Relaxed structures from a DFT study of these cases:
- the reaction BuPO3H2 → O2P(OH)Bu* + H* (by O-H scission, opening one of the surface's Si-O bonds; BuPO3H2 = butylphosphonic acid) on methylated amorphous SiO2 (a model of SiOCH), with 2.8 Si-CH3 and 1.4 OH per nm²
- the reaction OH* + BuPO3H2 → O2P(OH)Bu* + H2O (BuPO3H2 = butylphosphonic acid) on methylated amorphous SiO2 (a model of SiOCH), with 2.8 Si-CH3 and 1.4 OH per nm²
- butylphosphonic acid adsorbed on methylated amorphous SiO2 (a model of SiOCH), with 2.8 Si-CH3 and 1.4 OH per nm²

They can include metastable forms and reference structures, such as a clean host or a free molecule. Learned potentials proposed many of the starting structures, and made any amorphous part.

A slab (C8H31O59PSi29), relaxed in r2SCAN+rVV10 with the first 34 atoms held:
128
Lattice="12.0481 0 0 -0.1842 12.0409 0 0 0 35" pbc="T T F"
H 6.495 8.504 6
H 1.397 2.37 6.221
H 5.891 4.253 6.189
H 11.44 11.547 6.236
O 0.269 11.59 6.618
O 0.771 2.226 6.933
O 8.161 3.645 7.092
H 10.634 4.226 7.212
Si 6.606 3.958 7.436
Si 6.571 8.685 7.449
Si 0.771 0.764 7.654
O 7.192 10.182 7.744
H 2.94 4.14 7.884
Si 9.444 3.98 8.027
O 5.941 2.668 8.148
O 7.549 7.546 8.092
O 5.076 8.57 8.086
O 2.237 0.405 8.21
O 6.488 5.182 8.481
O 9.145 0.083 8.704
O 11.695 0.874 8.784
O 9.067 5.368 8.81
O 3.884 10.753 8.875
O 9.703 2.679 8.951
Si 7.654 6.183 8.968
Si 7.948 10.878 9
Si 3.326 0.06 9.346
Si 10.2 1.178 9.301
Si 4.285 9.267 9.312
O 8.806 9.659 9.647
O 2.968 8.441 9.835
O 6.863 11.426 10.101
O 5.329 9.28 10.562
O 2.308 11.819 10.685
Si 3.024 4.312 9.327
O 3.056 5.908 9.443
O 4.476 1.161 9.659
Si 5.366 2.512 9.669
O 4.378 3.737 9.994
O 1.795 3.661 10.164
O 7.314 6.468 10.515
Si 2.872 7.018 10.573
O 6.532 2.628 10.811
O 10.328 1.089 10.902
Si 9.215 9.489 11.211
O 1.436 6.736 11.282
O 11.731 3.255 11.547
O 10.687 10.055 11.477
O 4.152 7.03 11.581
Si 1.299 3.316 11.665
O 9.038 7.973 11.716
Si 7.104 11.471 11.712
Si 10.46 2.334 11.927
O 9.038 3.166 11.851
Si 7.694 7.095 11.948
Si 4.987 8.398 11.921
Si 7.583 2.417 12.031
Si 2.024 0.3 12.141
O 7.941 0.852 12.055
O 8.181 10.351 12.095
O 2.004 1.943 12.188
O 0.329 11.857 12.349
O 6.43 7.969 12.514
O 1.683 4.548 12.704
O 5.876 11.276 12.746
Si 1.162 6.118 12.761
Si 11.436 10.635 12.79
O 4.011 9.229 12.896
O 8.015 5.958 13.024
O 2.795 11.6 13.213
O 11.695 6.131 13.343
O 0.276 9.374 13.279
O 10.721 1.835 13.422
O 7.077 2.755 13.536
O 1.926 7.183 13.734
H 9.249 3.887 13.765
O 10.397 11.263 13.876
Si 3.367 10.278 13.957
Si 1.131 8.497 14.34
H 2.483 3.583 14.396
Si 5.974 11.247 14.405
Si 10.315 0.715 14.527
O 9.157 4.277 14.644
Si 8.494 5.771 14.571
H 8.287 10.387 14.7
O 8.748 0.986 14.846
H 7.057 9.131 14.752
O 6.188 0.748 14.927
Si 7.381 1.875 14.912
Si 11.293 6.498 14.922
O 9.702 6.813 14.943
O 2.27 9.505 14.874
O 4.539 10.73 14.955
C 7.289 10.153 15.058
O 1.674 1.238 15.232
O 2.994 3.432 15.206
H 6.216 5.472 15.416
O 0.052 7.867 15.367
H 0.092 0.988 15.718
H 11.449 4.178 15.735
C 7.087 6.057 15.714
H 6.808 7.112 15.686
H 4.592 1.178 15.752
O 11.164 0.916 15.87
P 2.592 2.111 16.005
H 0.888 5.11 16.039
C 11.843 5.147 16.041
H 7.282 10.194 16.15
O 3.97 1.492 16.44
C 7.212 2.778 16.496
H 6.305 3.382 16.517
H 8.072 3.405 16.713
H 7.338 5.81 16.746
H 11.527 5.344 17.068
H 7.12 2.024 17.281
H 0.962 3.105 17.358
C 1.918 2.621 17.578
H 1.137 0.661 18.035
H 2.575 3.379 18.015
C 1.704 1.449 18.539
H 2.672 1.016 18.807
H -0.02 2.276 19.512
C 0.958 1.876 19.798
H 1.5 2.699 20.278
H 0.051 11.944 20.324
C 0.781 0.73 20.782
H 1.749 0.344 21.111
H 0.23 1.046 21.669

A slab (C8H31O59PSi29), relaxed in r2SCAN+rVV10 with the first 34 atoms held:
128
Lattice="12.0481 0 0 -0.1842 12.0409 0 0 0 35" pbc="T T F"
H 6.495 8.504 6
H 1.397 2.37 6.221
H 5.891 4.253 6.189
H 11.44 11.547 6.236
O 0.269 11.59 6.618
O 0.771 2.226 6.933
O 8.161 3.645 7.092
H 10.634 4.226 7.212
Si 6.606 3.958 7.436
Si 6.571 8.685 7.449
Si 0.771 0.764 7.654
O 7.192 10.182 7.744
H 2.94 4.14 7.884
Si 9.444 3.98 8.027
O 5.941 2.668 8.148
O 7.549 7.546 8.092
O 5.076 8.57 8.086
O 2.237 0.405 8.21
O 6.488 5.182 8.481
O 9.145 0.083 8.704
O 11.695 0.874 8.784
O 9.067 5.368 8.81
O 3.884 10.753 8.875
O 9.703 2.679 8.951
Si 7.654 6.183 8.968
Si 7.948 10.878 9
Si 3.326 0.06 9.346
Si 10.2 1.178 9.301
Si 4.285 9.267 9.312
O 8.806 9.659 9.647
O 2.968 8.441 9.835
O 6.863 11.426 10.101
O 5.329 9.28 10.562
O 2.308 11.819 10.685
Si 3.024 4.314 9.327
O 3.06 5.91 9.441
O 4.477 1.16 9.659
Si 5.366 2.512 9.669
O 4.377 3.737 9.994
O 1.794 3.669 10.166
O 7.313 6.469 10.515
Si 2.873 7.017 10.572
O 6.532 2.628 10.811
O 10.328 1.09 10.903
Si 9.214 9.49 11.212
O 1.437 6.734 11.28
O 11.732 3.257 11.547
O 10.686 10.056 11.477
O 4.151 7.03 11.581
Si 1.3 3.318 11.667
O 9.038 7.973 11.716
Si 7.103 11.472 11.711
O 9.037 3.167 11.848
Si 10.46 2.337 11.926
Si 7.694 7.094 11.947
Si 4.986 8.398 11.92
Si 7.583 2.418 12.03
Si 2.023 0.302 12.141
O 7.94 0.853 12.056
O 8.18 10.351 12.095
O 2.007 1.944 12.183
O 0.328 11.861 12.349
O 6.43 7.968 12.514
O 1.683 4.549 12.709
O 5.875 11.276 12.744
Si 1.161 6.12 12.76
Si 11.435 10.638 12.789
O 4.01 9.23 12.895
O 8.015 5.955 13.021
O 2.793 11.601 13.215
O 11.693 6.135 13.34
O 0.275 9.377 13.278
O 10.718 1.839 13.421
O 7.078 2.757 13.536
O 1.923 7.184 13.734
H 9.251 3.884 13.771
O 10.394 11.266 13.875
Si 3.366 10.279 13.956
Si 1.129 8.499 14.339
H 2.498 3.626 14.414
Si 5.974 11.245 14.403
Si 10.314 0.719 14.526
O 9.16 4.279 14.648
Si 8.493 5.772 14.569
H 7.079 9.133 14.708
H 8.291 10.407 14.732
O 6.188 0.746 14.925
O 8.749 0.988 14.85
Si 7.38 1.874 14.912
Si 11.289 6.5 14.918
O 9.698 6.817 14.941
O 2.268 9.506 14.874
O 4.538 10.729 14.953
C 7.287 10.147 15.054
O 1.662 1.282 15.203
O 3.011 3.456 15.22
H 6.224 5.441 15.42
O 0.048 7.869 15.365
H 6.774 7.101 15.646
H 0.093 1.01 15.703
H 4.583 1.176 15.731
H 11.487 4.172 15.699
C 7.079 6.054 15.705
O 11.169 0.919 15.866
P 2.591 2.127 15.996
C 11.84 5.148 16.035
H 0.885 5.144 16.074
H 7.249 10.152 16.146
O 3.96 1.482 16.42
C 7.204 2.777 16.496
H 6.28 3.355 16.526
H 8.048 3.428 16.704
H 7.332 5.841 16.744
H 11.479 5.314 17.053
H 7.142 2.021 17.283
H 1 3.157 17.372
C 1.923 2.609 17.58
H 1 0.692 17.937
H 2.618 3.306 18.059
C 1.627 1.406 18.48
H 2.56 0.887 18.717
H -0.007 2.341 19.509
C 0.919 1.815 19.766
H 11.825 11.949 20.13
H 1.541 2.533 20.312
C 0.603 0.62 20.653
H 1.516 0.092 20.939
H 0.093 0.924 21.568

A slab (C8H31O59PSi29), relaxed in r2SCAN+rVV10 with the first 34 atoms held:
128
Lattice="12.0481 0 0 -0.1842 12.0409 0 0 0 35" pbc="T T F"
H 6.495 8.504 6
H 1.397 2.37 6.221
H 5.891 4.253 6.189
H 11.44 11.547 6.236
O 0.269 11.59 6.618
O 0.771 2.226 6.933
O 8.161 3.645 7.092
H 10.634 4.226 7.212
Si 6.606 3.958 7.436
Si 6.571 8.685 7.449
Si 0.771 0.764 7.654
O 7.192 10.182 7.744
H 2.94 4.14 7.884
Si 9.444 3.98 8.027
O 5.941 2.668 8.148
O 7.549 7.546 8.092
O 5.076 8.57 8.086
O 2.237 0.405 8.21
O 6.488 5.182 8.481
O 9.145 0.083 8.704
O 11.695 0.874 8.784
O 9.067 5.368 8.81
O 3.884 10.753 8.875
O 9.703 2.679 8.951
Si 7.654 6.183 8.968
Si 7.948 10.878 9
Si 3.326 0.06 9.346
Si 10.2 1.178 9.301
Si 4.285 9.267 9.312
O 8.806 9.659 9.647
O 2.968 8.441 9.835
O 6.863 11.426 10.101
O 5.329 9.28 10.562
O 2.308 11.819 10.685
Si 3.016 4.303 9.333
O 3.023 5.897 9.483
O 4.475 1.162 9.663
Si 5.369 2.514 9.672
O 4.38 3.741 9.992
O 1.794 3.617 10.154
O 7.288 6.476 10.507
Si 2.845 7.03 10.59
O 6.535 2.632 10.817
O 10.324 1.078 10.902
Si 9.204 9.471 11.212
O 1.4 6.803 11.294
O 11.724 3.253 11.549
O 10.689 10.008 11.469
O 4.117 7.046 11.612
Si 1.294 3.327 11.668
O 9.007 7.959 11.723
Si 7.097 11.462 11.715
Si 10.471 2.315 11.934
O 9.047 3.144 11.877
Si 7.654 7.09 11.949
Si 4.964 8.416 11.926
Si 7.58 2.411 12.043
Si 2.006 0.311 12.125
O 7.929 0.845 12.059
O 8.191 10.357 12.097
O 1.974 1.945 12.21
O 0.314 11.85 12.312
O 6.405 7.984 12.517
O 1.667 4.589 12.652
Si 1.12 6.132 12.749
Si 11.469 10.59 12.756
O 5.874 11.253 12.754
O 3.958 9.27 12.86
O 7.936 5.928 13.009
O 0.363 9.368 13.218
O 11.668 6.148 13.343
O 2.745 11.651 13.257
O 10.773 1.784 13.416
O 7.084 2.745 13.553
H 9.286 3.905 13.697
O 1.903 7.176 13.754
Si 3.345 10.305 13.949
O 10.454 11.202 13.885
H 3.504 6.966 14.431
Si 1.12 8.506 14.381
Si 5.972 11.231 14.419
Si 10.334 0.656 14.495
Si 8.484 5.751 14.536
O 9.226 4.293 14.58
H 8.261 10.303 14.722
O 8.786 0.957 14.812
H 7.001 9.074 14.761
O 6.236 0.713 14.943
H 3.502 1.702 14.941
Si 7.406 1.835 14.909
Si 11.22 6.549 14.907
O 9.632 6.868 14.856
O 2.249 9.548 14.879
O 4.525 10.716 14.954
O 4.257 6.946 15.059
C 7.254 10.09 15.07
H 4.189 4.131 15.331
O -0.081 7.961 15.298
H 1.839 2.111 15.372
H 6.287 5.332 15.488
H 11.763 4.26 15.651
C 2.808 1.799 15.777
H 2.537 4.51 15.758
C 7.142 5.949 15.756
H 6.808 6.987 15.769
O 11.149 0.848 15.88
H 11.997 0.415 15.985
C 11.713 5.248 16.111
H 2.696 0.806 16.221
C 3.497 4.191 16.179
H 7.248 10.125 16.163
C 7.329 2.73 16.504
H 0.631 5.52 16.54
H 6.423 3.33 16.588
P 3.697 6.895 16.55
O 2.283 7.301 16.642
H 8.197 3.363 16.669
C 3.318 2.809 16.796
H 7.474 5.693 16.763
H 10.99 5.191 16.927
H 4.27 2.463 17.214
C 3.998 5.242 17.177
H 4.578 8.737 17.196
H 7.297 1.969 17.288
H 5.054 5.106 17.415
O 4.73 7.797 17.361
H 2.619 2.882 17.637
H 3.439 5.179 18.115

A slab (C8H31O59PSi29), relaxed in r2SCAN+rVV10 with the first 34 atoms held:
128
Lattice="12.0481 0 0 -0.1842 12.0409 0 0 0 35" pbc="T T F"
H 6.495 8.504 6
H 1.397 2.37 6.221
H 5.891 4.253 6.189
H 11.44 11.547 6.236
O 0.269 11.59 6.618
O 0.771 2.226 6.933
O 8.161 3.645 7.092
H 10.634 4.226 7.212
Si 6.606 3.958 7.436
Si 6.571 8.685 7.449
Si 0.771 0.764 7.654
O 7.192 10.182 7.744
H 2.94 4.14 7.884
Si 9.444 3.98 8.027
O 5.941 2.668 8.148
O 7.549 7.546 8.092
O 5.076 8.57 8.086
O 2.237 0.405 8.21
O 6.488 5.182 8.481
O 9.145 0.083 8.704
O 11.695 0.874 8.784
O 9.067 5.368 8.81
O 3.884 10.753 8.875
O 9.703 2.679 8.951
Si 7.654 6.183 8.968
Si 7.948 10.878 9
Si 3.326 0.06 9.346
Si 10.2 1.178 9.301
Si 4.285 9.267 9.312
O 8.806 9.659 9.647
O 2.968 8.441 9.835
O 6.863 11.426 10.101
O 5.329 9.28 10.562
O 2.308 11.819 10.685
Si 3.023 4.312 9.327
O 3.054 5.908 9.444
O 4.476 1.161 9.66
Si 5.366 2.512 9.668
O 4.377 3.738 9.993
O 1.794 3.659 10.163
O 7.314 6.468 10.516
Si 2.871 7.018 10.574
O 6.532 2.63 10.808
O 10.327 1.089 10.902
Si 9.215 9.49 11.212
O 1.434 6.738 11.282
O 11.731 3.257 11.546
O 10.688 10.052 11.478
O 4.15 7.031 11.582
Si 1.299 3.316 11.665
O 9.036 7.974 11.717
Si 7.103 11.472 11.711
O 9.038 3.167 11.849
Si 10.46 2.336 11.926
Si 7.692 7.095 11.949
Si 4.985 8.399 11.921
Si 7.582 2.42 12.028
Si 2.022 0.3 12.141
O 7.938 0.854 12.054
O 8.182 10.354 12.095
O 2.002 1.942 12.188
O 0.328 11.855 12.349
O 6.428 7.969 12.515
O 1.687 4.548 12.701
O 5.875 11.272 12.744
Si 1.164 6.118 12.761
Si 11.435 10.634 12.792
O 4.006 9.233 12.892
O 8.016 5.96 13.026
O 2.788 11.605 13.221
O 11.698 6.127 13.346
O 0.272 9.373 13.285
O 10.721 1.837 13.42
O 7.074 2.76 13.532
O 1.927 7.184 13.733
H 9.25 3.886 13.766
O 10.395 11.265 13.876
Si 3.365 10.279 13.957
Si 1.13 8.495 14.343
H 2.509 3.595 14.394
Si 5.973 11.247 14.402
Si 10.311 0.718 14.524
O 9.155 4.274 14.645
Si 8.496 5.77 14.573
H 8.287 10.389 14.7
O 8.742 0.985 14.837
H 7.056 9.132 14.756
O 6.184 0.75 14.917
Si 7.378 1.877 14.906
Si 11.297 6.489 14.926
O 9.707 6.808 14.947
O 2.269 9.506 14.876
O 4.538 10.728 14.953
C 7.288 10.155 15.059
O 3.017 3.465 15.21
O 1.661 1.302 15.275
H 6.216 5.479 15.417
O 0.056 7.86 15.372
H 0.076 1.015 15.741
H 4.601 1.191 15.719
H 11.471 4.163 15.72
C 7.09 6.058 15.717
H 6.816 7.115 15.694
O 11.148 0.922 15.872
P 2.617 2.153 16.027
C 11.847 5.135 16.042
H 0.892 5.11 16.059
H 7.282 10.2 16.151
O 3.992 1.501 16.419
C 7.209 2.777 16.492
H 6.307 3.389 16.511
H 8.073 3.395 16.714
H 7.339 5.805 16.748
H 11.508 5.316 17.065
H 7.107 2.021 17.275
H 1.003 3.041 17.481
C 2.036 2.713 17.628
H 1.452 11.948 17.583
H 2.623 3.598 17.889
H 0.246 0.7 18.286
C 1.282 0.411 18.488
C 2.117 1.662 18.741
H 3.163 1.381 18.895
H 0.541 10.601 19.474
H 1.781 2.134 19.67
C 1.151 11.485 19.662
H 2.175 11.151 19.849
H 0.785 11.957 20.577

A slab (C8H31O59PSi29), relaxed in r2SCAN+rVV10 with the first 34 atoms held:
128
Lattice="12.0481 0 0 -0.1842 12.0409 0 0 0 35" pbc="T T F"
H 6.495 8.504 6
H 1.397 2.37 6.221
H 5.891 4.253 6.189
H 11.44 11.547 6.236
O 0.269 11.59 6.618
O 0.771 2.226 6.933
O 8.161 3.645 7.092
H 10.634 4.226 7.212
Si 6.606 3.958 7.436
Si 6.571 8.685 7.449
Si 0.771 0.764 7.654
O 7.192 10.182 7.744
H 2.94 4.14 7.884
Si 9.444 3.98 8.027
O 5.941 2.668 8.148
O 7.549 7.546 8.092
O 5.076 8.57 8.086
O 2.237 0.405 8.21
O 6.488 5.182 8.481
O 9.145 0.083 8.704
O 11.695 0.874 8.784
O 9.067 5.368 8.81
O 3.884 10.753 8.875
O 9.703 2.679 8.951
Si 7.654 6.183 8.968
Si 7.948 10.878 9
Si 3.326 0.06 9.346
Si 10.2 1.178 9.301
Si 4.285 9.267 9.312
O 8.806 9.659 9.647
O 2.968 8.441 9.835
O 6.863 11.426 10.101
O 5.329 9.28 10.562
O 2.308 11.819 10.685
Si 3.007 4.302 9.334
O 3.008 5.896 9.488
O 4.475 1.162 9.663
Si 5.365 2.516 9.671
O 4.372 3.74 9.99
O 1.783 3.617 10.151
O 7.292 6.473 10.511
Si 2.845 7.032 10.594
O 6.53 2.635 10.817
O 10.322 1.078 10.902
Si 9.21 9.468 11.211
O 1.406 6.822 11.312
O 10.699 9.995 11.463
O 11.713 3.256 11.557
O 4.124 7.043 11.608
Si 1.283 3.333 11.668
O 9.006 7.958 11.726
Si 7.1 11.455 11.714
Si 10.464 2.311 11.94
O 9.04 3.14 11.885
Si 4.963 8.415 11.923
Si 7.572 2.406 12.043
Si 7.653 7.09 11.955
Si 2.004 0.319 12.121
O 7.924 0.841 12.051
O 8.201 10.358 12.096
O 1.964 1.949 12.204
O 0.32 11.839 12.315
O 6.403 7.988 12.519
O 1.663 4.594 12.646
Si 1.126 6.138 12.761
O 3.947 9.277 12.84
Si 11.481 10.572 12.752
O 5.881 11.236 12.758
O 7.929 5.938 13.026
O 0.385 9.355 13.207
O 11.664 6.162 13.334
O 2.758 11.677 13.257
O 10.767 1.769 13.418
O 7.071 2.726 13.553
H 9.25 3.897 13.681
O 1.91 7.16 13.789
Si 3.338 10.316 13.923
O 10.459 11.175 13.881
Si 1.128 8.501 14.391
Si 5.981 11.214 14.421
Si 10.332 0.631 14.485
O 9.197 4.269 14.572
Si 8.477 5.738 14.551
H 3.509 6.914 14.609
H 8.257 10.262 14.714
O 8.777 0.928 14.786
H 6.98 9.05 14.791
O 6.232 0.693 14.948
Si 7.405 1.815 14.905
Si 11.234 6.552 14.904
O 9.639 6.834 14.885
O 2.252 9.564 14.867
O 4.525 10.688 14.949
C 7.252 10.067 15.079
O 4.26 7.016 15.227
O -0.098 7.98 15.29
H 6.263 5.385 15.559
H 11.499 4.257 15.764
C 7.16 5.952 15.8
O 11.162 0.825 15.86
H 6.88 7.005 15.852
H 11.806 0.159 16.105
H 0.845 5.312 16.142
C 11.805 5.256 16.071
H 7.255 10.12 16.171
C 7.343 2.71 16.501
H 4.219 4.473 16.506
H 4.399 9.426 16.458
H 6.471 3.359 16.564
H 8.24 3.296 16.682
P 3.704 7.382 16.682
O 2.231 7.461 16.695
H 7.525 5.652 16.784
H 11.415 5.453 17.072
O 4.512 8.688 17.083
H 4.352 2.025 17.177
H 7.25 1.954 17.284
H 2.785 4.748 17.474
C 3.879 4.76 17.509
C 4.362 6.175 17.826
H 5.452 6.231 17.824
H 2.86 2.23 18.094
C 3.948 2.313 18.151
C 4.364 3.73 18.523
H 5.455 3.789 18.606
H 4.022 6.485 18.819
H 4.299 1.587 18.885
H 3.97 3.989 19.512

A slab (C8H31O59PSi29), relaxed in r2SCAN+rVV10 with the first 34 atoms held:
128
Lattice="12.0481 0 0 -0.1842 12.0409 0 0 0 35" pbc="T T F"
H 6.495 8.504 6
H 1.397 2.37 6.221
H 5.891 4.253 6.189
H 11.44 11.547 6.236
O 0.269 11.59 6.618
O 0.771 2.226 6.933
O 8.161 3.645 7.092
H 10.634 4.226 7.212
Si 6.606 3.958 7.436
Si 6.571 8.685 7.449
Si 0.771 0.764 7.654
O 7.192 10.182 7.744
H 2.94 4.14 7.884
Si 9.444 3.98 8.027
O 5.941 2.668 8.148
O 7.549 7.546 8.092
O 5.076 8.57 8.086
O 2.237 0.405 8.21
O 6.488 5.182 8.481
O 9.145 0.083 8.704
O 11.695 0.874 8.784
O 9.067 5.368 8.81
O 3.884 10.753 8.875
O 9.703 2.679 8.951
Si 7.654 6.183 8.968
Si 7.948 10.878 9
Si 3.326 0.06 9.346
Si 10.2 1.178 9.301
Si 4.285 9.267 9.312
O 8.806 9.659 9.647
O 2.968 8.441 9.835
O 6.863 11.426 10.101
O 5.329 9.28 10.562
O 2.308 11.819 10.685
Si 3.016 4.297 9.331
O 3.011 5.892 9.468
O 4.474 1.163 9.661
Si 5.367 2.513 9.671
O 4.385 3.745 9.99
O 1.803 3.598 10.151
O 7.309 6.461 10.517
Si 2.849 7.023 10.579
O 6.534 2.619 10.815
O 10.327 1.089 10.903
Si 9.206 9.481 11.211
O 1.407 6.794 11.29
O 11.728 3.263 11.544
O 10.683 10.031 11.479
O 4.136 7.03 11.581
Si 1.301 3.315 11.668
O 9.025 7.966 11.716
Si 7.095 11.464 11.714
Si 10.467 2.336 11.925
O 9.037 3.155 11.87
Si 4.97 8.398 11.917
Si 7.579 2.403 12.04
Si 7.68 7.091 11.95
Si 2.013 0.295 12.136
O 7.944 0.84 12.064
O 8.174 10.345 12.095
O 1.97 1.929 12.212
O 0.323 11.832 12.346
O 6.411 7.961 12.513
O 1.689 4.576 12.643
O 5.865 11.271 12.744
Si 1.16 6.122 12.753
Si 11.434 10.609 12.787
O 3.982 9.241 12.875
O 8.01 5.966 13.037
O 2.758 11.61 13.244
O 0.267 9.355 13.298
O 10.754 1.821 13.415
O 11.701 6.125 13.361
O 7.075 2.736 13.546
O 1.932 7.174 13.741
H 9.205 3.886 13.753
O 10.393 11.245 13.875
Si 3.356 10.281 13.955
Si 1.134 8.478 14.351
Si 5.973 11.229 14.408
Si 10.321 0.703 14.502
O 9.158 4.277 14.635
Si 8.503 5.776 14.579
H 7.083 9.097 14.604
H 8.287 10.372 14.706
O 8.781 1.005 14.869
Si 7.379 1.854 14.922
Si 11.308 6.475 14.942
O 2.267 9.498 14.884
O 6.24 0.701 14.955
O 9.718 6.802 14.967
C 7.282 10.09 15.009
O 4.538 10.697 14.954
H 6.22 5.507 15.424
O 0.07 7.845 15.392
C 7.1 6.076 15.726
H 6.84 7.136 15.699
H 0.138 0.928 15.757
O 11.196 0.874 15.849
H 11.42 4.159 15.77
H 0.888 5.042 16.042
O 1.746 0.738 16.141
C 11.846 5.118 16.063
H 7.246 10.033 16.099
C 7.208 2.792 16.488
H 6.302 3.399 16.484
H 8.064 3.427 16.696
H 7.345 5.821 16.758
H 4.633 0.203 17.129
H 11.548 5.334 17.091
H 2.834 10.288 17.222
H 7.108 2.062 17.295
H 11.523 11.713 17.261
P 1.718 0.162 17.512
H 5.303 9.956 17.583
H 6.975 11.836 17.597
O 0.213 11.381 17.809
C 2.836 11.083 17.973
C 4.214 11.738 18.07
H 1.622 2.174 18.249
C 5.296 10.709 18.379
C 6.677 11.335 18.521
O 1.8 1.307 18.628
H 7.438 10.587 18.752
H 4.384 0.462 18.853
H 2.547 10.63 18.927
H 6.873 0.039 19.32
H 5.036 10.178 19.302

A slab (C4H20O56Si29), relaxed in r2SCAN+rVV10 with the first 34 atoms held:
109
Lattice="12.0481 0 0 -0.1842 12.0409 0 0 0 35" pbc="T T F"
H 6.495 8.504 6
H 1.397 2.37 6.221
H 5.891 4.253 6.189
H 11.44 11.547 6.236
O 0.269 11.59 6.618
O 0.771 2.226 6.933
O 8.161 3.645 7.092
H 10.634 4.226 7.212
Si 6.606 3.958 7.436
Si 6.571 8.685 7.449
Si 0.771 0.764 7.654
O 7.192 10.182 7.744
H 2.94 4.14 7.884
Si 9.444 3.98 8.027
O 5.941 2.668 8.148
O 7.549 7.546 8.092
O 5.076 8.57 8.086
O 2.237 0.405 8.21
O 6.488 5.182 8.481
O 9.145 0.083 8.704
O 11.695 0.874 8.784
O 9.067 5.368 8.81
O 3.884 10.753 8.875
O 9.703 2.679 8.951
Si 7.654 6.183 8.968
Si 7.948 10.878 9
Si 3.326 0.06 9.346
Si 10.2 1.178 9.301
Si 4.285 9.267 9.312
O 8.806 9.659 9.647
O 2.968 8.441 9.835
O 6.863 11.426 10.101
O 5.329 9.28 10.562
O 2.308 11.819 10.685
Si 3.015 4.297 9.332
O 3.011 5.892 9.471
O 4.473 1.163 9.663
Si 5.368 2.515 9.671
O 4.384 3.745 9.99
O 1.802 3.597 10.152
O 7.306 6.465 10.516
Si 2.849 7.024 10.582
O 6.538 2.627 10.811
O 10.326 1.085 10.903
Si 9.202 9.48 11.211
O 1.409 6.794 11.294
O 11.728 3.258 11.549
O 10.683 10.025 11.469
O 4.135 7.034 11.584
Si 1.299 3.317 11.669
O 9.018 7.968 11.72
Si 7.093 11.466 11.715
Si 10.47 2.327 11.932
O 9.044 3.151 11.876
Si 4.967 8.403 11.919
Si 7.579 2.411 12.04
Si 7.673 7.092 11.953
Si 2.008 0.296 12.131
O 7.934 0.846 12.063
O 8.182 10.354 12.096
O 1.966 1.929 12.218
O 0.319 11.83 12.333
O 6.408 7.968 12.518
O 1.689 4.576 12.645
O 5.865 11.263 12.745
Si 1.16 6.123 12.757
Si 11.439 10.598 12.773
O 3.972 9.25 12.868
O 7.999 5.964 13.035
O 0.28 9.348 13.274
O 2.737 11.624 13.265
O 10.767 1.8 13.417
O 11.701 6.129 13.361
O 7.073 2.757 13.541
H 9.216 3.894 13.737
O 1.936 7.172 13.745
O 10.416 11.227 13.882
Si 3.353 10.284 13.957
Si 1.135 8.479 14.345
Si 5.966 11.245 14.412
Si 10.316 0.684 14.501
O 9.17 4.28 14.622
Si 8.501 5.772 14.575
H 7.05 9.109 14.718
H 8.274 10.37 14.719
O 8.779 1.012 14.839
O 6.228 0.727 14.929
Si 7.38 1.865 14.913
Si 11.3 6.484 14.94
O 2.254 9.513 14.88
O 4.529 10.715 14.949
O 9.709 6.811 14.953
C 7.269 10.124 15.052
H 6.228 5.47 15.432
O 0.057 7.861 15.38
C 7.101 6.052 15.73
H 6.822 7.107 15.707
H 11.434 4.171 15.77
O 11.148 0.85 15.879
H 11.996 0.411 15.961
H 0.877 5.079 16.081
C 11.834 5.138 16.071
H 7.245 10.139 16.145
C 7.242 2.77 16.499
H 6.336 3.373 16.542
H 8.103 3.4 16.702
H 7.355 5.8 16.76
H 11.51 5.343 17.093
H 7.171 2.014 17.285
